Relaxed structures from a DFT study of the reaction O-H* + Si(nPr)(OMe)3 → O-Si(nPr)(OMe)2* + MeOH (first ligand exchange) on hydroxylated monoclinic HfO2(-111), with 2.3 terminal OH and 2.3 bridging OH per nm²

They can include metastable forms and reference structures, such as a clean host or a free molecule. Learned potentials proposed many of the starting structures, and made any amorphous part.

A slab (C5H24Hf36O80Si), relaxed in r2SCAN+rVV10 with the first 45 atoms held:
146
Lattice="11.8704 0 0 -4.9449 11.0328 0 0 0 30" pbc="T T F"
H 5.751 0.775 6.004
H 0.148 4.439 6
H 6.411 8.122 6.001
O 6.536 0.742 6.556
O 0.933 4.409 6.553
O 7.196 8.091 6.554
H 7.313 2.317 6.789
H 1.708 5.995 6.787
H -3.897 9.674 6.787
O 7.827 3.063 7.194
O 2.221 6.74 7.193
O -3.384 10.418 7.194
O 10.59 0.437 7.717
O 4.985 4.115 7.717
O -0.62 7.793 7.717
O 4.18 0.523 7.891
O -1.425 4.201 7.891
O 4.84 7.878 7.891
O 1.743 1.992 8.309
Hf 9.5 2.307 8.263
O 8.008 5.67 8.308
Hf 3.895 5.984 8.263
O 2.403 9.348 8.307
Hf -1.71 9.662 8.263
Hf 6.26 0.164 8.485
O 8.253 0.694 8.528
Hf 3.756 2.563 8.468
Hf 0.655 3.841 8.484
O 2.648 4.372 8.528
Hf -1.849 6.241 8.467
Hf 6.92 7.519 8.484
O -2.957 8.05 8.527
Hf 4.416 9.918 8.467
Hf 0.508 0.409 8.787
Hf 6.774 4.087 8.787
Hf 1.168 7.764 8.787
O 5.817 2.115 9.188
O 0.213 5.793 9.187
O 6.478 9.47 9.187
O -0.555 2.245 9.378
O 5.71 5.923 9.378
O 0.105 9.6 9.378
O 8.502 3.201 9.729
O 2.897 6.879 9.728
O -2.708 10.556 9.728
O 3.697 2.759 10.429
O -1.912 6.448 10.436
O 4.362 10.12 10.436
O 6.609 0.14 10.79
O 1.007 3.822 10.786
O 7.284 7.506 10.8
O 0.208 0.292 10.943
O 6.475 3.983 10.938
O 0.866 7.664 10.944
Hf 5.493 1.972 11.287
Hf -0.125 5.663 11.305
Hf 6.156 9.33 11.294
Hf -0.268 2.274 11.534
Hf 6 5.963 11.541
O 4.223 0.414 11.631
O -1.382 4.081 11.609
O 4.885 7.773 11.605
Hf 0.387 9.636 11.593
O 9.626 1.671 11.669
Hf 8.511 3.485 11.749
O 4.022 5.37 11.671
Hf 2.901 7.184 11.749
O -1.588 9.033 11.691
Hf -2.69 10.842 11.755
Hf 8.358 0.115 11.982
Hf 2.756 3.811 11.962
Hf -2.825 7.458 12.016
O 1.781 1.785 12.353
O 8.038 5.468 12.368
O 2.422 9.16 12.367
O 7.226 1.941 12.495
O 1.63 5.642 12.494
O -3.974 9.303 12.531
O 4.563 3.025 12.821
O -1.062 6.646 12.857
O 5.208 10.341 12.857
O -0.275 2.525 13.563
O 5.992 6.248 13.576
O 0.347 9.883 13.631
O 8.8 3.469 13.89
O 3.218 7.202 13.91
O 2.428 3.696 14.041
O -2.39 10.87 13.969
O -3.141 7.345 14.138
O 3.092 11.031 14.086
Hf 1.475 1.692 14.486
Hf 7.742 5.347 14.492
Hf 2.096 9.042 14.512
O 5.6 1.433 14.776
Hf 7.592 1.927 14.808
Hf 4.509 3.271 14.769
O 0.007 5.036 14.784
Hf 1.997 5.61 14.79
O 6.268 8.765 14.812
Hf -3.658 9.307 14.791
Hf 5.135 10.573 14.815
Hf -1.091 6.8 14.9
O 0.233 0.109 14.997
Hf -1.269 3.422 15.029
O 6.52 3.792 14.992
Hf 4.998 7.153 15.039
O 0.921 7.426 14.974
Hf -0.609 10.928 15.159
O 9.669 1.558 15.435
O 4.071 5.272 15.418
O 3.269 1.786 15.498
O 9.506 5.212 15.524
O -1.471 8.901 15.498
O 3.921 9.018 15.567
O 0.435 2.696 16.096
O 6.705 6.391 16.105
O 1.14 10.082 16.099
H 0.954 3.454 16.474
H 7.242 7.096 16.521
H 1.652 10.806 16.537
O 1.738 4.992 16.726
O 7.325 1.389 16.756
O -3.595 8.75 16.756
O -1.268 7.184 17.053
O -1.598 10.601 17.078
H 2.547 4.958 17.244
Si -2.008 8.812 17.194
H 8.128 1.359 17.284
H 3.029 1.517 17.644
H -0.571 5.349 17.633
C 2.881 0.519 18.045
C -1.24 6.123 18.012
H 1.814 0.364 18.221
H -2.242 5.716 18.159
H 3.431 0.41 18.978
H -0.835 6.475 18.957
C -1.878 8.817 19.077
H 0.215 8.252 19.182
H -0.049 9.962 19.251
H -2.294 7.879 19.459
H -2.531 9.591 19.487
C -0.452 9.009 19.609
C -0.375 8.959 21.13
H -0.73 7.996 21.506
H 0.646 9.104 21.491
H -1.003 9.734 21.576

A slab (C5H24Hf36O80Si), relaxed in r2SCAN+rVV10 with the first 45 atoms held:
146
Lattice="11.8704 0 0 -4.9449 11.0328 0 0 0 30" pbc="T T F"
H 5.751 0.775 6.004
H 0.148 4.439 6
H 6.411 8.122 6.001
O 6.536 0.742 6.556
O 0.933 4.409 6.553
O 7.196 8.091 6.554
H 7.313 2.317 6.789
H 1.708 5.995 6.787
H -3.897 9.674 6.787
O 7.827 3.063 7.194
O 2.221 6.74 7.193
O -3.384 10.418 7.194
O 10.59 0.437 7.717
O 4.985 4.115 7.717
O -0.62 7.793 7.717
O 4.18 0.523 7.891
O -1.425 4.201 7.891
O 4.84 7.878 7.891
O 1.743 1.992 8.309
Hf 9.5 2.307 8.263
O 8.008 5.67 8.308
Hf 3.895 5.984 8.263
O 2.403 9.348 8.307
Hf -1.71 9.662 8.263
Hf 6.26 0.164 8.485
O 8.253 0.694 8.528
Hf 3.756 2.563 8.468
Hf 0.655 3.841 8.484
O 2.648 4.372 8.528
Hf -1.849 6.241 8.467
Hf 6.92 7.519 8.484
O -2.957 8.05 8.527
Hf 4.416 9.918 8.467
Hf 0.508 0.409 8.787
Hf 6.774 4.087 8.787
Hf 1.168 7.764 8.787
O 5.817 2.116 9.188
O 0.213 5.793 9.187
O 6.478 9.47 9.187
O -0.556 2.245 9.378
O 5.71 5.923 9.378
O 0.104 9.6 9.378
O 8.502 3.201 9.728
O 2.897 6.879 9.728
O -2.708 10.556 9.728
O 3.697 2.761 10.432
O -1.909 6.448 10.436
O 4.361 10.121 10.433
O 6.609 0.145 10.789
O 1.008 3.826 10.787
O 7.282 7.503 10.798
O 0.208 0.296 10.94
O 6.471 3.98 10.937
O 0.865 7.66 10.945
Hf 5.493 1.976 11.291
Hf -0.122 5.663 11.309
Hf 6.154 9.33 11.29
Hf -0.266 2.277 11.539
Hf 6 5.96 11.543
O 4.225 0.414 11.623
O -1.384 4.084 11.605
O 4.884 7.77 11.607
Hf 0.388 9.634 11.587
O 9.627 1.675 11.675
Hf 8.512 3.488 11.749
O 4.021 5.364 11.673
Hf 2.903 7.178 11.749
O -1.587 9.034 11.693
Hf -2.688 10.851 11.75
Hf 8.358 0.117 11.98
Hf 2.755 3.804 11.971
Hf -2.825 7.454 12.01
O 1.775 1.793 12.352
O 8.036 5.464 12.362
O 2.427 9.158 12.357
O 7.227 1.946 12.5
O 1.63 5.634 12.505
O -3.97 9.307 12.511
O 4.555 3.013 12.835
O 5.206 10.346 12.846
O -1.061 6.646 12.868
O -0.271 2.55 13.569
O 5.991 6.233 13.577
O 0.352 9.875 13.623
O 8.801 3.489 13.9
O 3.215 7.199 13.91
O -2.386 10.896 13.952
O 2.427 3.683 14.059
O -3.163 7.329 14.12
O 3.093 11.03 14.08
Hf 1.48 1.698 14.499
Hf 7.742 5.349 14.496
Hf 2.11 9.037 14.502
Hf -3.66 9.317 14.738
O 5.598 1.423 14.778
Hf 7.59 1.932 14.804
Hf 4.498 3.251 14.79
O 0.002 5.052 14.81
Hf 1.992 5.611 14.794
O 6.257 8.762 14.775
Hf 5.135 10.573 14.806
Hf -1.106 6.823 14.907
O 0.225 0.117 14.964
Hf -1.267 3.434 15.041
O 6.513 3.788 14.998
Hf 5 7.154 15.035
O 0.917 7.432 14.986
Hf -0.599 10.899 15.146
O 9.663 1.563 15.429
O 4.072 5.265 15.414
O -1.555 8.918 15.435
O 3.262 1.755 15.554
O 9.505 5.239 15.559
O 3.925 9.016 15.565
O 0.425 2.695 16.106
O 6.7 6.401 16.108
O 1.18 10.083 16.074
H 0.951 3.443 16.493
H 7.233 7.112 16.516
H 1.691 10.811 16.506
O 1.766 4.982 16.732
O -3.632 8.826 16.701
O 7.322 1.394 16.757
O -1.226 7.316 17.095
H 2.596 4.926 17.214
Si -2.067 8.843 17.223
O -1.33 10.459 17.154
H 8.131 1.367 17.276
H 0.012 5.86 17.837
H 4.766 0.969 17.882
H -1.732 5.594 18.13
C -0.932 6.337 18.102
C 3.961 0.314 18.224
H 3.096 0.917 18.502
H -0.842 6.811 19.077
H 8.589 6.851 19.1
H 7.457 8.172 19.116
C -2.376 8.839 19.096
H -0.626 10.78 19.081
H -2.73 9.84 19.368
C -3.458 7.841 19.531
H -1.467 8.688 19.692
C 8.303 7.713 21.045
H 7.504 7.028 21.338
H -2.634 7.338 21.474
H -3.771 8.683 21.504

A slab (C5H24Hf36O80Si), relaxed in r2SCAN+rVV10 with the first 45 atoms held:
146
Lattice="11.8704 0 0 -4.9449 11.0328 0 0 0 30" pbc="T T F"
H 5.751 0.775 6.004
H 0.148 4.439 6
H 6.411 8.122 6.001
O 6.536 0.742 6.556
O 0.933 4.409 6.553
O 7.196 8.091 6.554
H 7.313 2.317 6.789
H 1.708 5.995 6.787
H -3.897 9.674 6.787
O 7.827 3.063 7.194
O 2.221 6.74 7.193
O -3.384 10.418 7.194
O 10.59 0.437 7.717
O 4.985 4.115 7.717
O -0.62 7.793 7.717
O 4.18 0.523 7.891
O -1.425 4.201 7.891
O 4.84 7.878 7.891
O 1.743 1.992 8.309
Hf 9.5 2.307 8.263
O 8.008 5.67 8.308
Hf 3.895 5.984 8.263
O 2.403 9.348 8.307
Hf -1.71 9.662 8.263
Hf 6.26 0.164 8.485
O 8.253 0.694 8.528
Hf 3.756 2.563 8.468
Hf 0.655 3.841 8.484
O 2.648 4.372 8.528
Hf -1.849 6.241 8.467
Hf 6.92 7.519 8.484
O -2.957 8.05 8.527
Hf 4.416 9.918 8.467
Hf 0.508 0.409 8.787
Hf 6.774 4.087 8.787
Hf 1.168 7.764 8.787
O 5.817 2.115 9.188
O 0.213 5.793 9.187
O 6.478 9.47 9.187
O -0.555 2.245 9.378
O 5.71 5.923 9.378
O 0.105 9.6 9.378
O 8.502 3.201 9.729
O 2.897 6.879 9.728
O -2.708 10.556 9.728
O 3.697 2.761 10.427
O -1.912 6.457 10.441
O 4.364 10.12 10.437
O 6.61 0.135 10.785
O 1.004 3.826 10.785
O 7.287 7.508 10.804
O 0.209 0.289 10.944
O 6.477 3.986 10.938
O 0.864 7.665 10.944
Hf 5.491 1.971 11.285
Hf -0.131 5.666 11.31
Hf 6.162 9.329 11.297
Hf -0.266 2.271 11.525
Hf 6.001 5.967 11.539
O 4.222 0.414 11.63
O -1.384 4.079 11.609
O 4.885 7.775 11.602
Hf 0.39 9.636 11.589
O 9.627 1.664 11.663
Hf 8.511 3.481 11.747
O 4.024 5.375 11.672
Hf 2.9 7.186 11.749
O -1.587 9.032 11.694
Hf -2.692 10.835 11.758
Hf 8.358 0.11 11.981
Hf 2.756 3.817 11.955
Hf -2.825 7.464 12.037
O 1.79 1.785 12.345
O 8.038 5.471 12.374
O 2.423 9.158 12.371
O 7.223 1.932 12.485
O 1.629 5.649 12.491
O -3.976 9.3 12.546
O 4.566 3.035 12.813
O -1.074 6.639 12.874
O 5.21 10.33 12.866
O -0.269 2.507 13.55
O 5.992 6.267 13.577
O 0.361 9.895 13.622
O 8.796 3.439 13.869
O 3.215 7.207 13.914
O 2.43 3.707 14.029
O -2.389 10.865 13.967
O 3.093 11.03 14.088
O -3.136 7.357 14.175
Hf 1.489 1.699 14.474
Hf 7.739 5.344 14.483
Hf 2.086 9.043 14.518
O 5.604 1.452 14.755
Hf 7.593 1.927 14.799
Hf 4.511 3.291 14.759
O 0.015 5.021 14.773
Hf 1.996 5.611 14.798
Hf 5.138 10.575 14.82
Hf -1.093 6.764 14.924
O 6.285 8.773 14.873
Hf -3.653 9.318 14.85
O 0.24 0.117 15.001
Hf -1.263 3.397 15.012
O 6.524 3.8 14.987
Hf 4.995 7.157 15.044
O 0.924 7.418 15.016
Hf -0.606 10.964 15.131
O 9.672 1.549 15.441
O 4.075 5.284 15.424
O 3.278 1.822 15.482
O 9.508 5.151 15.475
O -1.358 8.881 15.49
O 3.919 9.02 15.565
O 0.439 2.696 16.081
O 6.713 6.381 16.109
O 1.125 10.11 16.104
H 0.95 3.462 16.464
H 7.251 7.072 16.539
H 1.647 10.835 16.53
O 1.732 4.972 16.724
O 7.32 1.405 16.752
O -3.515 8.831 16.836
O -1.784 10.692 16.909
O -1.609 7.084 17.022
Si -1.882 8.867 17.12
H 1.492 0.824 17.327
H 8.12 1.372 17.284
H 2.535 4.924 17.251
H 9.497 5.291 17.672
C 2.417 0.492 17.799
H 3.012 1.359 18.082
C -1.994 6.223 18.087
H -0.003 8.274 18.399
H 0.092 10.852 18.572
H -1.137 6.02 18.732
H -2.79 6.688 18.674
C -0.847 8.905 18.713
H -2.785 10.951 18.691
C -0.259 10.166 19.347
H -1.345 8.31 19.486
H 1.711 9.345 19.714
H -1.019 10.705 19.918
C 0.906 9.83 20.272
H 1.316 10.726 20.742
H 0.597 9.145 21.066
